Relaxed point defects in PrCd2Sn (P4/mmm)

Each is one defect in a periodic cell, named by the atoms that it adds and removes. Nearby atoms may have rearranged, and its site needn't be the most stable one. Unless it was free, the lattice is the bulk crystal's, which may come from another functional.

One interstitial H atom (Cd16HPr8Sn8), relaxed in r2SCAN+rVV10 with the lattice free:
33
Lattice="0 0 -9.6714 -9.1207 -0.0024 4.8357 0.0024 9.1207 -4.8357" pbc="T T T"
Pr -0.021 4.535 -9.712
Sn -2.309 6.807 -9.694
Pr -4.582 9.095 -9.712
Pr -0.028 9.089 -9.715
Cd -2.287 0.041 -7.294
Cd -0.014 2.25 -7.294
Cd -4.587 2.291 -7.294
Cd -6.826 4.53 -7.294
Cd -2.34 4.52 -7.294
Cd -9.075 6.83 -7.294
Cd -4.596 6.776 -7.294
Cd -0.058 6.84 -7.294
Cd -6.867 9.103 -7.294
Cd -2.276 9.059 -7.294
Sn -6.873 2.243 -4.878
Sn -2.305 2.259 -4.858
Pr -0.021 4.535 -4.875
Sn -6.858 6.812 -4.858
Sn -2.309 6.807 -4.893
Pr -4.582 9.096 -4.875
Pr -0.028 9.089 -4.872
Pr -4.59 4.526 -4.771
Cd -4.519 2.074 -2.458
H -4.991 4.125 -2.458
Cd -7.043 4.598 -2.458
Cd -2.162 4.606 -2.458
Cd -4.51 6.955 -2.458
Sn -2.305 2.259 -0.058
Pr -4.59 4.526 -0.144
Sn -6.858 6.812 -0.058
Sn -6.873 2.243 -0.038
Cd -6.871 -0.001 2.378
Cd -9.117 2.245 2.378
